Relaxed structures: Cmc21 WP2(010) on Fd-3m ScNi2(100)

3 cells of WP2(010) on 2 of ScNi2(100), with [001] along [011]; the film is strained by +1.6% and −2.8% in the plane and +0.3% along its normal. The learned potential PET-MAD placed the film on the substrate, for up to three pairs of terminations. DFT then relaxed up to 6 Å on each side of the interface, with the rest of the substrate held and the rest of the film rigid, and the same atoms of each slab alone.

The interface (28 Ni, 36 P, 14 Sc and 18 W atoms), relaxed in r2SCAN+rVV10:
96
Lattice="4.835 0 0 0 9.67 0 0 0 40.96" pbc="T T F"
Ni 4.834 3.244 6.589
Ni 4.834 8.079 6.589
Sc 2.417 2.343 7.045
Sc 2.417 7.178 7.045
Ni 1.175 0.001 7.903
Ni 3.652 0 7.904
Ni 1.175 4.836 7.903
Ni 3.652 4.835 7.904
Sc 4.834 2.349 8.802
Sc 4.834 7.184 8.802
Ni 2.415 1.216 9.566
Ni 2.415 3.637 9.57
Ni 2.415 6.051 9.566
Ni 2.415 8.472 9.57
Sc 0 4.809 10.447
Sc 0 9.644 10.447
Ni 1.214 2.417 11.296
Ni 3.617 2.417 11.292
Ni 1.214 7.252 11.296
Ni 3.617 7.252 11.292
Sc 2.418 0 12.135
Sc 2.418 4.835 12.135
Ni 4.825 1.219 12.955
Ni 0.003 3.618 13.024
Ni 4.833 6.02 13.039
Ni 4.814 8.448 12.953
Sc 2.418 2.456 13.834
Sc 2.39 7.223 13.83
Ni 1.212 0.004 14.573
Ni 3.643 0.03 14.631
Ni 1.225 4.785 14.783
Ni 3.63 4.801 14.77
Sc 4.791 7.416 15.52
Sc 0.005 2.407 15.579
Ni 2.344 1.182 16.198
Ni 2.394 8.448 16.224
Ni 2.435 6.067 16.419
Ni 2.467 3.551 16.669
Sc 0.175 5.016 17.361
Sc 4.446 0.092 17.639
P 1.2 7.622 17.896
P 2.193 1.488 18.229
Ni 3.439 7.354 18.235
P 2.674 4.902 18.42
Ni 3.824 2.962 18.836
W 1.568 9.309 19.904
P 4.564 1.251 20.04
W 1.455 2.995 19.959
W 1.49 6.274 20.014
P 4.553 4.644 20.11
P 4.375 7.877 20.084
P 2.093 1.388 21.687
P 2.11 4.584 21.76
P 2.097 7.837 21.788
W 3.945 2.974 21.908
W 3.939 9.44 21.948
W 3.924 6.213 21.956
P 0.545 1.378 23.183
P 0.528 4.58 23.198
P 0.519 7.821 23.216
P 2.975 3 24.258
P 2.975 6.224 24.258
P 2.975 9.447 24.258
W 1.543 1.359 25.487
W 1.543 4.583 25.487
W 1.543 7.806 25.487
P 4.528 2.961 25.732
P 4.528 6.184 25.732
P 4.528 9.407 25.732
P 2.107 2.963 27.298
P 2.107 6.186 27.298
P 2.107 9.409 27.298
W 3.958 1.361 27.54
W 3.958 4.584 27.54
W 3.958 7.808 27.54
P 0.552 3.007 28.773
P 0.552 6.23 28.773
P 0.552 9.454 28.773
P 2.949 1.376 29.836
P 2.949 4.6 29.836
P 2.949 7.823 29.836
W 1.54 2.991 31.099
W 1.54 6.214 31.099
W 1.54 9.438 31.099
P 4.533 1.378 31.261
P 4.533 4.601 31.261
P 4.533 7.824 31.261
P 2.077 1.375 33.035
W 3.979 2.991 32.992
P 2.077 4.599 33.035
W 3.979 6.214 32.992
P 2.077 7.822 33.035
W 3.979 9.438 32.992
P 0.371 1.377 34.434
P 0.371 4.601 34.434
P 0.371 7.824 34.434

The strained slab of Cmc21 WP2(010) alone (36 P and 18 W atoms), relaxed in r2SCAN+rVV10:
54
Lattice="4.835 0 0 0 9.67 0 0 0 30.24" pbc="T T F"
P 2.814 1.293 7.178
P 2.814 4.516 7.178
P 2.814 7.74 7.178
W 1.534 2.905 8.582
W 1.534 6.128 8.582
W 1.534 9.351 8.582
P 4.443 1.292 8.675
P 4.443 4.516 8.675
P 4.443 7.739 8.675
P 2.036 1.293 10.354
P 2.036 4.517 10.354
P 2.036 7.74 10.354
W 3.893 2.905 10.542
W 3.893 6.128 10.542
W 3.893 9.352 10.542
P 0.484 1.292 11.805
P 0.484 4.515 11.805
P 0.484 7.739 11.805
P 2.93 2.92 12.863
P 2.93 6.144 12.863
P 2.93 9.367 12.863
W 1.499 1.279 14.092
W 1.499 4.502 14.092
W 1.499 7.726 14.092
P 4.484 2.88 14.337
P 4.484 6.104 14.337
P 4.484 9.327 14.337
P 2.063 2.883 15.903
P 2.063 6.106 15.903
P 2.063 9.329 15.903
W 3.914 1.281 16.146
W 3.914 4.504 16.146
W 3.914 7.727 16.146
P 0.507 2.927 17.378
P 0.507 6.15 17.378
P 0.507 9.373 17.378
P 2.905 1.296 18.441
P 2.905 4.519 18.441
P 2.905 7.743 18.441
W 1.496 2.911 19.704
W 1.496 6.134 19.704
W 1.496 9.357 19.704
P 4.488 1.298 19.866
P 4.488 4.521 19.866
P 4.488 7.744 19.866
P 2.033 1.295 21.64
W 3.934 2.911 21.597
P 2.033 4.519 21.64
W 3.934 6.134 21.597
P 2.033 7.742 21.64
W 3.934 9.357 21.597
P 0.327 1.297 23.039
P 0.327 4.52 23.039
P 0.327 7.744 23.039

The interface (28 Ni, 36 P, 14 Sc and 18 W atoms), relaxed in r2SCAN+rVV10:
96
Lattice="4.835 0 0 0 9.67 0 0 0 40.96" pbc="T T F"
Ni 0.001 1.256 6.585
Ni 0 3.581 6.587
Ni 0.001 6.091 6.585
Ni 0 8.416 6.587
Sc 2.417 2.417 7.142
Sc 2.417 7.252 7.142
Ni 1.211 0.001 8.156
Ni 3.624 0.001 8.157
Ni 1.211 4.836 8.156
Ni 3.624 4.835 8.157
Sc 0.001 2.417 8.932
Sc 0.001 7.252 8.932
Ni 2.419 1.217 9.809
Ni 2.418 3.616 9.809
Ni 2.419 6.052 9.809
Ni 2.418 8.451 9.809
Sc 0.001 -0.001 10.643
Sc 0.001 4.835 10.643
Ni 1.209 2.418 11.507
Ni 3.626 2.418 11.507
Ni 1.209 7.253 11.507
Ni 3.626 7.253 11.507
Sc 2.424 0.057 12.355
Sc 2.415 4.789 12.357
Ni 0.011 1.243 13.207
Ni 4.818 6.006 13.22
Ni 0.008 8.491 13.171
Ni 4.824 3.619 13.255
Sc 2.403 7.251 13.957
Sc 2.398 2.446 14.135
Ni 3.633 0.047 14.861
Ni 1.195 0.055 14.897
Ni 1.198 4.804 14.99
Ni 3.586 4.792 15.01
Sc 4.824 7.285 15.475
Sc 4.809 2.434 15.846
Ni 2.451 8.506 16.47
Ni 2.443 1.257 16.581
Ni 2.402 6.177 16.583
Ni 2.313 3.696 17.064
Sc 0.029 5.098 17.451
Sc 0 9.386 17.492
P 2.59 2.068 18.552
P 2.541 5.374 18.598
P 2.489 8.504 18.59
P 4.265 2.108 19.933
W 1.275 3.709 19.906
W 1.242 6.937 19.941
W 1.259 0.493 19.976
P 4.247 5.296 20.025
P 4.224 8.571 20.005
P 1.873 2.122 21.705
P 1.841 5.319 21.691
P 1.848 8.555 21.714
W 3.712 0.501 21.874
W 3.712 3.712 21.873
W 3.691 6.937 21.877
P 0.298 2.108 23.138
P 0.285 5.331 23.144
P 0.278 8.544 23.147
P 2.733 0.509 24.203
P 2.733 3.732 24.203
P 2.733 6.956 24.203
W 1.301 2.091 25.432
W 1.301 5.314 25.432
W 1.301 8.538 25.432
P 4.287 0.469 25.677
P 4.287 3.692 25.677
P 4.287 6.916 25.677
P 1.866 0.471 27.243
P 1.866 3.695 27.243
P 1.866 6.918 27.243
W 3.717 2.093 27.485
W 3.717 5.316 27.485
W 3.717 8.539 27.485
P 0.31 0.515 28.717
P 0.31 3.739 28.717
P 0.31 6.962 28.717
P 2.708 2.108 29.781
P 2.708 5.331 29.781
P 2.708 8.555 29.781
W 1.299 0.499 31.044
W 1.299 3.723 31.044
W 1.299 6.946 31.044
P 4.291 2.109 31.206
P 4.291 5.333 31.206
P 4.291 8.556 31.206
W 3.737 0.499 32.937
W 3.737 3.723 32.937
W 3.737 6.946 32.937
P 1.835 2.107 32.98
P 1.835 5.33 32.98
P 1.835 8.554 32.98
P 0.13 2.109 34.378
P 0.13 5.332 34.378
P 0.13 8.556 34.378

The interface (28 Ni, 36 P, 14 Sc and 18 W atoms), relaxed in r2SCAN+rVV10:
96
Lattice="4.835 0 0 0 9.67 0 0 0 40.96" pbc="T T F"
Sc 2.417 4.831 6.72
Sc 2.417 9.666 6.72
Ni 0.003 1.257 7.518
Ni 0.004 3.576 7.52
Ni 0.003 6.092 7.518
Ni 0.004 8.411 7.52
Sc 2.417 2.415 8.434
Sc 2.417 7.25 8.434
Ni 1.211 0 9.146
Ni 3.619 0 9.142
Ni 1.211 4.835 9.146
Ni 3.619 4.835 9.142
Sc 0 2.418 10.073
Sc 0 7.253 10.073
Ni 2.419 1.202 10.882
Ni 2.419 3.632 10.883
Ni 2.419 6.037 10.882
Ni 2.419 8.467 10.883
Sc 0 0.001 11.749
Sc 0 4.836 11.749
Ni 1.216 2.42 12.591
Ni 3.625 2.384 12.603
Ni 1.217 7.25 12.591
Ni 3.625 7.285 12.603
Sc 2.42 -0.001 13.425
Sc 2.426 4.834 13.468
Ni 4.796 3.644 14.245
Ni 4.796 6.025 14.245
Ni 0.052 1.186 14.317
Ni 0.052 8.483 14.317
Sc 2.342 2.337 15.129
Sc 2.342 7.332 15.129
Ni 3.589 -0.001 15.908
Ni 1.244 4.834 15.922
Ni 3.546 4.834 16.114
Ni 1.156 0 16.386
Sc 4.718 2.626 16.631
Sc 4.718 7.041 16.631
Ni 3.008 1.213 17.888
Ni 2.239 3.583 17.907
Ni 2.239 6.083 17.909
Ni 3.007 8.454 17.886
P 0.299 4.833 17.953
P 0.934 1.374 18.476
P 0.935 8.29 18.477
W 4.493 3.191 19.745
W 4.493 6.472 19.746
P 2.629 4.831 19.799
P 2.661 1.604 20.016
P 2.662 8.059 20.015
W 4.495 9.667 19.985
P 0.233 4.833 21.495
P 0.259 1.66 21.637
P 0.259 8.006 21.637
W 2.097 3.242 21.768
W 2.096 6.424 21.768
W 2.092 9.668 21.838
P 3.547 4.832 23.011
P 3.514 1.634 23.065
P 3.514 8.029 23.066
P 1.127 0.013 24.113
P 1.127 3.237 24.113
P 1.127 6.46 24.113
W 4.531 1.595 25.342
W 4.531 4.819 25.342
W 4.531 8.042 25.342
P 2.681 3.197 25.587
P 2.681 6.42 25.587
P 2.681 9.643 25.587
P 0.26 3.199 27.153
P 0.26 6.422 27.153
P 0.26 9.646 27.153
W 2.111 1.597 27.395
W 2.111 4.82 27.395
W 2.111 8.044 27.395
P 3.54 0.02 28.628
P 3.54 3.243 28.628
P 3.54 6.466 28.628
P 1.102 1.612 29.691
P 1.102 4.836 29.691
P 1.102 8.059 29.691
W 4.528 0.004 30.954
W 4.528 3.227 30.954
W 4.528 6.45 30.954
P 2.686 1.614 31.116
P 2.686 4.837 31.116
P 2.686 8.061 31.116
W 2.131 0.004 32.847
W 2.131 3.227 32.847
W 2.131 6.45 32.847
P 0.23 1.611 32.89
P 0.23 4.835 32.89
P 0.23 8.058 32.89
P 3.359 1.613 34.288
P 3.359 4.837 34.288
P 3.359 8.06 34.288
